Relaxed structures: amorphous C59H41 at 1.718 g/cm³

A learned potential made each cell by melting and quenching, and DFT then relaxed it at 0 K.

A cell of the glass, at a fixed density (C83H58), relaxed in r2SCAN+rVV10:
141
Lattice="10.0665 0 0 0 10.0665 0 0 0 10.0665" pbc="T T T"
C 7.966 2.377 0.057
C 9.856 5.334 0.072
H 4.929 5.651 0.131
C 2.622 1.476 0.188
H 5.924 1.558 0.238
C 1.783 3.776 0.233
H 5.866 9.026 0.223
H 6.03 3.3 0.423
C 7.39 6.02 0.367
C 3.352 9.148 0.473
H 8.266 3.264 0.613
H 8.259 1.52 0.661
C 0.64 4.451 0.73
C 8.713 5.753 0.743
C 8.36 8.871 0.73
C 1.895 2.545 0.827
C 3.034 0.31 0.98
H 7.513 8.333 1.121
H 6.718 5.973 1.216
H 3.559 8.359 1.182
H 2.922 5.547 1.357
H 9.249 8.895 1.355
H 2.048 7.043 1.722
H 0.183 1.645 1.759
H 8.803 5.666 1.819
C 0.932 2.422 1.971
C 0.278 3.796 2.017
C 2.704 6.274 2.144
H 4.891 9.68 2.098
H 9.276 3.729 2.169
H 1.135 9.299 2.341
C 2.921 0.419 2.439
H 3.381 4.113 2.725
C 3.946 6.869 2.673
H 0.697 4.366 2.849
H 3.928 7.939 2.836
C 5.707 9.653 2.79
H 1.4 2.144 2.914
C 4.411 3.823 2.88
H 2.119 5.742 2.903
C 4.682 2.448 3.011
C 5.398 4.824 3.049
C 5.137 6.268 2.971
C 1.924 9.627 3.018
H 0.251 7.536 3.147
C 6.457 0.738 3.245
C 6.029 2.087 3.233
C 6.252 7.144 3.238
C 6.357 8.551 3.245
C 3.65 1.345 3.302
C 6.709 4.43 3.467
C 7.018 3.061 3.587
C 7.499 6.712 3.645
C 7.649 0.318 3.805
H 9.596 1.052 3.825
C 7.731 5.363 3.804
C 7.661 8.952 3.784
C 8.425 7.814 3.962
C 8.264 2.692 4.144
C 9.894 7.484 4.17
C 8.978 5.014 4.341
H 4.022 9.071 4.31
C 1.92 9.245 4.328
C 8.638 1.248 4.353
C 9.996 6.001 4.537
C 3.611 0.994 4.629
C 9.189 3.639 4.605
H 2.804 6.858 4.748
C 3.281 9.63 4.946
H 3.828 4.186 5.03
C 1.097 5.547 5.096
C 0.807 8.468 5.057
H 4.121 1.593 5.378
C 0.263 3.236 5.401
H 0.121 9.21 5.501
C 1.218 4.248 5.627
C 2.18 6.475 5.569
H 6.327 9.075 5.676
C 9.014 1.184 5.805
H 5.99 0.692 5.855
H 7.157 6.921 5.892
C 0.064 1.997 6.087
C 3.698 4.382 6.086
C 1.49 7.715 6.228
C 3.576 9.228 6.348
H 6.4 5.42 6.408
C 6.108 9.837 6.437
C 2.973 5.624 6.526
C 2.3 4.279 6.633
H 4.525 4.054 6.708
C 6.619 6.449 6.709
H 7.666 2.992 6.798
H 5.671 6.978 6.828
C 8.498 0.608 6.997
H 2.571 1.983 6.959
C 2.561 8.501 6.955
H 0.996 0.463 7.123
C 4.777 9.443 7.072
H 0.149 6.324 7.252
C 0.636 1.476 7.357
H 3.358 6.098 7.417
C 0.541 7.334 7.385
H 9.748 8.011 7.365
C 7.324 10.001 7.357
C 1.922 2.177 7.832
C 7.557 3.125 7.875
C 1.868 3.695 7.932
H 8.337 5.85 7.857
H 5.895 1.704 7.957
H 0.827 4.015 8.045
C 7.465 6.504 7.966
C 9.374 1.184 8.144
H 7.618 4.193 8.069
H 7.902 7.502 8.077
H 5.417 3.357 8.222
C 2.515 8.314 8.328
C 6.21 2.636 8.423
H 3.03 0.52 8.469
H 5.046 5.221 8.475
C 4.756 9.193 8.463
C 8.666 2.468 8.731
C 1.323 7.5 8.708
H 0.231 9.474 8.747
C 7.185 9.601 8.735
C 2.587 1.397 8.898
H 9.476 3.188 8.85
H 4.731 6.874 8.924
H 2.771 5.251 9.136
H 9.995 5.525 9.084
H 1.676 6.541 9.084
C 3.539 8.827 9.117
C 9.617 0.133 9.186
H 3.597 3.693 9.22
C 2.617 4.175 9.152
C 5.291 5.98 9.222
C 6.756 6.19 9.232
C 5.949 9.265 9.237
H 0.718 7.903 9.525
C 8.356 9.521 9.624
C 6.434 2.449 9.928
H 0.073 0.539 10.057

A cell of the glass, at a fixed density (C83H58), relaxed in r2SCAN+rVV10:
141
Lattice="10.0665 0 0 0 10.0665 0 0 0 10.0665" pbc="T T T"
C 4.346 2.148 0.027
C 6.548 3.084 0.006
H 2.594 4.542 0.049
H 7.138 5.143 0.241
C 7.669 7.733 0.172
H 4.014 3.146 0.337
C 3.931 8.576 0.464
H 3.37 7.654 0.642
C 9.39 1.237 0.721
C 0.123 6.641 0.701
C 5.343 8.148 0.679
H 5.443 0.545 0.89
C 1.278 5.931 0.926
H 9.822 0.277 1.048
C 7.405 2.707 0.958
H 7.373 0.527 1.119
H 10.052 2.022 1.122
C 4.736 1.304 1.227
C 7.982 1.39 1.397
H 7.906 3.533 1.461
C 8.038 7.446 1.505
C 3.346 9.423 1.613
C 9.312 7.007 1.772
C 3.64 0.627 1.907
H 5.271 1.935 1.94
C 5.668 7.622 1.963
H 4.749 5.052 2.094
H 1.514 8.347 2.112
H 1.818 4.358 2.228
C 1.674 5.445 2.281
H 2.602 2.399 2.372
C 6.953 7.45 2.408
H 9.273 4.502 2.494
C 2.485 8.621 2.554
H 0.966 0.668 2.694
H 6.773 5.057 2.654
C 2.927 6.082 2.727
H 9.592 6.816 2.798
C 3.243 7.375 2.842
C 2.906 1.478 2.896
C 8.156 1.483 2.952
H 0.898 5.632 3.018
C 4.305 5.552 2.97
C 4.721 7.138 3.041
H 9.217 1.392 3.172
H 7.917 2.514 3.213
H 9.729 9.644 3.366
C 1.729 0.735 3.47
H 0.887 3.074 3.462
C 9.247 4.348 3.568
H 3.593 1.808 3.688
C 6.939 5.355 3.692
C 6.928 6.928 3.798
C 2.257 9.43 3.832
C 7.406 0.673 3.978
H 5.714 1.996 3.995
C 0.269 3.571 4.204
H 3.266 9.603 4.237
H 1.286 1.228 4.333
C 4.593 4.809 4.261
C 8.19 4.776 4.257
C 5.569 7.472 4.262
C 9.367 9.324 4.327
H 7.763 7.235 4.425
H 5.624 8.554 4.358
C 6.181 1.139 4.471
H 2.681 3.897 4.562
C 5.89 4.825 4.624
C 8.065 9.726 4.709
H 0.918 4.203 4.814
H 9.918 2.811 4.869
C 1.57 8.614 4.87
C 3.567 4.222 5.091
C 0.152 8.626 5.144
H 5.238 7.041 5.2
H 3.477 7.919 5.436
C 5.599 0.606 5.605
C 2.411 7.863 5.613
C 7.925 4.568 5.665
H 2.573 1.725 5.873
C 6.536 4.579 5.886
C 7.531 9.219 5.929
H 4.664 1.028 5.959
C 3.562 4.047 6.44
C 9.71 8.017 6.356
C 6.241 9.671 6.37
H 9.95 1.842 6.507
H 9.865 4.37 6.532
C 1.982 2.208 6.645
C 1.918 7.062 6.649
C 8.804 4.416 6.709
H 4.578 6.731 6.741
C 8.34 8.352 6.737
H 0.8 0.457 7.031
C 0.739 1.541 7.133
C 2.383 3.424 7.088
C 0.527 7.184 7.056
H 3.65 9.57 7.115
C 6.02 4.565 7.18
C 4.532 4.677 7.419
H 8.367 0.887 7.482
C 4.123 6.146 7.539
C 2.65 6.3 7.51
C 5.67 9.205 7.599
C 8.323 4.368 8.008
C 7.826 8.05 7.994
C 4.285 9.653 8.009
C 1.505 4.146 8.06
H 4.297 0.658 8.206
C 6.941 4.546 8.248
H 1.587 9.393 8.189
H 5.496 2.588 8.264
C 0.482 6.526 8.323
H 4.305 4.219 8.384
C 6.499 8.453 8.405
C 1.725 5.63 8.478
H 4.564 6.522 8.47
C 8.404 0.82 8.561
C 0.509 1.958 8.575
C 0.48 3.471 8.625
H 3.435 7.881 8.654
H 7.575 0.343 9.05
H 1.425 1.704 9.122
C 9.287 4.069 9.136
C 3.495 8.871 9.081
H 6.015 1.209 9.184
C 8.527 7.59 9.167
C 2.056 9.332 9.167
C 9.413 1.297 9.271
C 5.629 2.219 9.281
C 9.783 6.955 9.377
H 3.521 1.698 9.536
H 1.993 0.223 9.674
H 8.799 3.327 9.747
C 6.478 4.535 9.68
H 9.425 4.915 9.794
H 5.471 4.954 9.785
C 6.373 8.158 9.827
H 1.478 8.631 9.77
C 2.252 5.566 9.923
H 3.164 6.17 10.035

A cell of the glass, at a fixed density (C84H58), relaxed in r2SCAN+rVV10:
142
Lattice="10.1045 0 0 0 10.1045 0 0 0 10.1045" pbc="T T T"
C 6.899 0.816 0.018
H 5.766 4.651 0.182
H 8.495 8.708 0.163
C 7.353 6.336 0.415
H 6.748 8.843 0.419
C 6.198 9.766 0.38
C 4.841 2.078 0.48
C 4.749 4.611 0.512
C 4.877 7.086 0.633
C 4.152 3.353 0.684
C 4.114 5.837 0.745
C 4.859 9.684 0.714
C 4.301 8.339 0.796
C 4.19 0.868 0.957
H 3.249 8.277 0.997
C 2.797 3.356 1.111
C 2.749 5.802 1.056
C 2.096 4.602 1.195
H 2.174 6.705 1.209
H 0.147 5.532 1.31
C 0.68 4.597 1.42
C 2.178 2.181 1.549
H 0.23 1.36 1.59
H 6.888 3.98 1.559
C 2.906 0.985 1.661
C 0.042 3.469 1.712
H 9.08 3.47 1.845
C 7.689 5.938 1.782
H 9.01 7.526 1.782
C 0.761 2.22 2.029
H 7.887 2.19 2.173
H 0.564 7.965 2.167
C 7.278 4.695 2.275
H 2.898 9.072 2.303
C 8.584 6.76 2.425
C 2.325 9.982 2.364
H 7.774 10.008 2.426
H 6.353 8.119 2.51
C 7.09 0.482 3.047
H 4.823 3.315 3.024
C 7.345 1.878 3.06
C 1.164 9.755 3.098
C 0.772 8.307 3.191
H 3.559 5.527 3.377
H 4.819 8.172 3.406
C 5.868 8.476 3.417
H 1.639 7.689 3.485
C 0.656 2.011 3.566
H 3.165 3.148 3.554
C 7.39 4.255 3.566
C 6.047 9.929 3.586
C 0.377 0.586 3.838
C 4.142 3.518 3.845
H 1.101 5.105 3.846
C 8.884 6.894 3.785
H 1.602 2.307 4.03
H 9.989 2.666 3.968
C 7.104 2.903 3.958
C 9.74 7.987 4.089
H 5.31 0.377 4.151
C 4.092 4.998 4.182
H 5.095 5.428 4.185
H 6.347 7.951 4.246
H 4.48 2.957 4.712
C 7.477 5.079 4.745
C 9.61 0.185 4.827
C 8.111 6.296 4.838
C 0.951 5.091 4.928
C 9.306 8.901 5.048
H 3.779 1.105 5.07
H 0.031 4.541 5.142
H 1.921 9.729 5.224
H 0.802 6.118 5.268
H 2.375 8.013 5.338
H 8.982 2.164 5.443
C 6.733 2.954 5.362
H 2.252 3.429 5.372
H 5.488 6.795 5.399
C 3.369 5.248 5.457
C 8.893 1.124 5.743
C 2.125 4.471 5.672
C 6.915 4.279 5.832
C 2.42 8.982 5.829
C 8.264 8.528 5.942
C 7.449 0.745 6.015
C 4.692 7.179 6.022
C 3.933 0.793 6.115
C 6.466 1.7 6.087
C 8.034 7.037 6.141
C 3.798 9.429 6.14
C 3.653 6.294 6.315
C 7.28 9.46 6.301
H 6.99 6.901 6.436
C 4.811 8.566 6.386
H 3.033 1.168 6.615
H 9.387 1.058 6.731
H 1.876 4.465 6.721
C 5.124 1.495 6.765
H 1.841 8.894 6.758
C 6.129 8.865 6.95
H 4.742 2.494 6.954
C 7.033 4.558 7.245
H 1.736 6.652 7.234
H 2.555 2.675 7.275
C 8.777 6.366 7.297
C 2.786 6.568 7.504
H 5.293 1.021 7.742
C 8.273 5.107 7.712
H 9.591 8.225 7.67
H 5.207 3.75 8.009
H 0.756 4.933 7.958
C 9.601 7.201 8.039
H 3.08 7.495 7.999
H 1.315 0.272 8.081
C 6.508 8.187 8.121
C 6.274 3.808 8.175
C 2.435 2.872 8.337
H 2.875 5.773 8.252
H 5.061 6.626 8.289
C 0.262 4.09 8.411
H 2.938 3.817 8.544
C 8.976 4.141 8.521
H 7.422 8.553 8.571
C 0.982 2.938 8.675
C 5.906 7.143 8.726
H 2.963 2.089 8.876
C 1.027 0.501 9.125
C 0.304 1.806 9.112
C 8.299 3.036 9.102
C 6.857 3.045 9.18
C 0.319 7.058 9.169
C 9.026 1.866 9.383
H 0.706 6.093 9.465
C 0.23 9.457 9.622
H 1.987 0.551 9.652
C 0.865 8.204 9.723
C 8.296 0.707 9.807
H 8.137 6.235 9.776
C 8.992 9.599 9.904
C 6.171 2.034 9.993
C 6.191 6.838 10.103
H 1.894 8.191 10.065

A cell of the glass, at a fixed density (C83H58), relaxed in r2SCAN+rVV10:
141
Lattice="10.0665 0 0 0 10.0665 0 0 0 10.0665" pbc="T T T"
C 10.008 5.583 0.031
H 0.475 1.374 0.141
H 8.253 4.377 0.234
C 5.239 9.919 0.328
H 8.132 2.517 0.449
H 2.267 4.77 0.41
C 5.785 6.022 0.417
C 5.925 4.656 0.546
C 2.042 7.196 0.467
C 5.217 8.526 0.477
H 8.372 8.338 0.614
H 7.624 0.901 0.682
C 8.494 1.542 0.76
C 2.048 3.793 0.823
C 0.627 6.651 0.764
H 10.03 7.523 0.827
C 9.007 4.87 0.857
C 5.419 2.057 1.109
H 2.608 9.901 1.148
H 2.985 3.389 1.218
C 5.157 0.719 1.421
H 8.418 5.546 1.509
H 3.559 5.597 1.713
C 5.646 6.602 1.73
C 9.682 3.901 1.757
H 0.65 6.285 1.804
C 5.367 8 1.787
C 1.001 3.761 1.911
C 5.816 4.288 1.875
C 2.519 7.354 1.87
C 2.126 9.754 2.103
C 8.929 1.622 2.22
C 5.47 2.988 2.164
H 9.984 1.357 2.254
C 3.202 6.323 2.43
H 2.149 1.717 2.543
H 7.767 3.396 2.508
C 2.056 8.461 2.613
C 8.802 3.09 2.656
C 5.59 5.443 2.661
H 8.148 9.732 2.708
C 5.005 0.244 2.766
C 1.828 0.752 2.892
C 5.279 8.902 2.934
H 9.306 7.06 3.007
C 8.185 0.671 3.144
C 1.449 3.409 3.167
H 7.158 0.996 3.304
H 2.52 3.373 3.34
C 5.012 2.674 3.457
C 4.732 5.175 3.749
C 4.727 1.307 3.782
C 3.572 6.024 3.776
C 1.516 8.273 3.9
H 6.326 7.384 3.96
H 8.661 0.589 4.123
C 9.173 3.365 4.083
H 8.14 6.391 4.138
C 9.023 7.027 4.059
C 5.844 8.342 4.133
C 1.21 0.621 4.176
C 0.608 3.105 4.319
C 4.673 3.811 4.29
H 8.958 4.412 4.256
H 8.729 8.046 4.313
C 1.385 6.931 4.464
C 1.043 9.351 4.627
H 8.571 2.78 4.784
C 2.534 6.13 4.758
C 0.797 1.73 4.924
C 0.117 6.513 4.876
C 4.019 1.165 4.993
H 0.945 3.799 5.101
H 3.64 0.19 5.282
C 6.035 8.871 5.365
C 4.056 3.58 5.52
H 0.538 9.183 5.567
H 7.972 5.359 5.697
H 5.517 9.774 5.656
C 3.705 2.251 5.809
C 2.489 5.402 5.942
H 5.601 5.823 5.898
H 7.796 7.756 5.896
C 0.014 5.651 5.96
H 6.449 3.689 6.214
C 0.448 1.83 6.33
C 6.984 8.342 6.302
C 3.74 4.75 6.466
C 8.741 5.204 6.453
H 6.423 1.302 6.679
H 3.187 2.05 6.739
H 8.738 4.143 6.707
C 1.245 5.331 6.653
C 4.882 5.851 6.723
H 4.417 6.837 6.676
H 8.899 0.516 6.779
H 0.97 2.68 6.789
H 9.465 8.183 6.798
H 1.719 7.692 6.908
H 3.196 8.782 6.924
C 9.573 1.296 7.127
C 6.225 3.348 7.216
H 8.41 5.753 7.338
C 2.189 8.592 7.272
H 3.515 4.292 7.432
H 4.923 9.052 7.45
C 6.195 2.006 7.472
C 6.975 8.55 7.633
C 9.502 8.008 7.877
C 1.28 5.174 8.036
H 9.985 7.048 8.007
C 5.552 5.635 8.056
C 1.554 9.445 8.096
H 3.307 0.591 8.214
C 5.956 4.296 8.247
C 5.651 8.991 8.26
H 1.808 1.514 8.367
C 9.347 1.913 8.481
H 8.324 2.297 8.496
H 9.405 4.457 8.518
H 2.252 5.292 8.502
C 8.098 8.027 8.517
C 0.202 9.124 8.528
C 2.297 0.573 8.619
H 10.007 2.775 8.55
C 5.811 1.508 8.751
H 7.834 7.009 8.83
C 0.159 5.062 8.869
C 5.575 0.186 9.08
C 5.52 6.537 9.184
C 5.305 7.924 9.276
C 9.492 9.729 9.457
C 5.925 3.777 9.559
H 2.386 0.557 9.705
C 8.27 8.917 9.749
C 9.556 1.104 9.816
C 5.713 2.426 9.832
H 7.399 9.531 9.907
H 1.738 3.164 10.05
H 2.689 6.522 9.974
H 1.997 8.13 9.983

A cell of the glass, at a fixed density (C84H58), relaxed in r2SCAN+rVV10:
142
Lattice="10.1045 0 0 0 10.1045 0 0 0 10.1045" pbc="T T T"
H 8.241 7.628 0.027
C 7.168 7.814 0.037
H 7.339 4.814 0.116
H 9.483 2.389 0.246
C 2.109 5.487 0.167
C 0.719 6.058 0.175
C 2.05 9.345 0.217
H 1.216 8.694 0.496
H 1.077 2.675 0.569
C 4.232 3.781 0.749
H 2.211 4.548 0.69
H 3.618 1.768 0.933
H 7.01 9.782 0.93
C 0.106 2.537 1.05
H 6.209 3.2 1.149
H 9.179 7.006 1.092
H 7.85 2.644 1.213
C 7.611 4.775 1.181
C 9.188 4.887 1.163
H 3.681 0.189 1.329
H 4.138 4.73 1.265
C 6.506 7.153 1.264
C 3.653 2.733 1.412
C 9.891 6.253 1.434
H 5.386 8.964 1.513
H 0.158 1.596 1.603
C 7.17 3.372 1.629
C 2.774 9.762 1.622
C 6.727 5.842 1.811
H 8.015 0.972 1.911
C 9.869 3.737 1.93
H 2.116 7.095 1.949
C 5.572 7.973 1.891
H 3.135 8.793 1.948
H 0.681 4.125 2.374
H 3.071 5.095 2.483
C 2.94 2.949 2.627
C 0.219 6.818 2.745
H 9.246 3.436 2.777
C 1.458 7.33 2.788
C 2.309 0.311 2.985
C 7.963 0.827 2.995
C 5.973 5.432 2.976
C 4.909 7.61 3.047
C 6.816 3.088 3.062
C 2.754 4.272 3.105
H 1.168 2.027 3.166
H 8.276 6.678 3.219
H 9.885 9.2 3.186
C 7.849 9.456 3.31
H 8.957 1.157 3.352
C 2.241 1.825 3.388
C 8.943 8.689 3.387
H 4.256 8.309 3.549
H 6.865 9.051 3.493
C 6.961 1.8 3.604
C 6.085 4.148 3.649
C 5.105 6.371 3.576
C 9.134 7.19 3.665
C 1.995 8.052 3.943
C 2.173 9.503 4.063
C 2.323 4.604 4.389
H 9.219 4.652 4.452
H 4.578 6.127 4.481
H 5.005 10.018 4.485
H 6.999 6.424 4.725
H 4.683 3.061 4.811
C 6.444 1.403 4.924
C 2.278 2.19 4.897
C 5.369 3.904 4.929
C 2.27 7.229 5.019
H 9.725 9.531 5.109
C 2.327 5.795 5.187
C 9.046 6.731 5.196
C 5.522 0.473 5.261
C 2.258 3.522 5.309
H 4.8 4.736 5.321
C 9.334 5.141 5.428
C 2.536 9.975 5.392
C 7.5 6.73 5.646
H 7.205 8.878 5.613
H 6.057 3.617 5.716
H 0.249 4.955 5.746
H 6.868 1.956 5.758
C 2.4 1.212 5.881
H 5.753 7.919 5.867
H 9.53 1.718 5.966
C 6.817 7.992 6.103
C 9.685 9.081 6.089
C 9.655 7.699 6.197
C 2.725 7.764 6.254
C 3.137 9.068 6.281
C 8.292 4.606 6.442
C 5.159 0.267 6.649
C 2.496 5.465 6.581
C 7.36 5.598 6.596
C 2.377 3.998 6.665
C 9.13 1.28 6.882
C 9.324 10.027 7.118
H 6.887 8.15 7.18
C 4.141 9.638 7.163
C 2.386 1.615 7.292
C 7.891 3.458 7.349
C 2.732 6.794 7.316
H 5.771 0.806 7.36
H 0.347 6.131 7.384
C 9.898 7.063 7.5
C 2.383 2.974 7.643
C 6.374 5.256 7.59
C 8.247 2.104 7.661
H 5.013 6.889 7.711
C 6.696 3.958 8.009
H 8.953 6.768 7.971
C 5.247 5.907 8.094
H 0.359 7.717 8.149
H 8.482 8.461 8.256
C 2.441 0.613 8.399
C 8.827 9.474 8.405
C 3.651 9.788 8.543
C 2.871 7.166 8.644
C 7.449 1.406 8.734
H 2.418 3.218 8.7
C 5.884 3.287 8.954
C 7.739 0.084 9.069
H 4.39 0.23 9.144
C 4.43 5.319 9.08
H 9.667 9.35 9.113
H 9.01 5.455 9.176
H 6.789 7.317 9.239
C 6.311 2.021 9.326
H 0.036 4.118 9.329
C 1.607 0.368 9.419
C 3.155 8.561 9.366
C 3.121 5.96 9.478
H 0.685 0.907 9.583
C 4.813 4.035 9.585
H 0.736 6.961 9.678
C 9.76 5.011 9.827
H 5.864 9.495 9.764
H 3.965 8.261 10.046
C 6.916 9.353 10.033
H 5.775 1.475 10.094
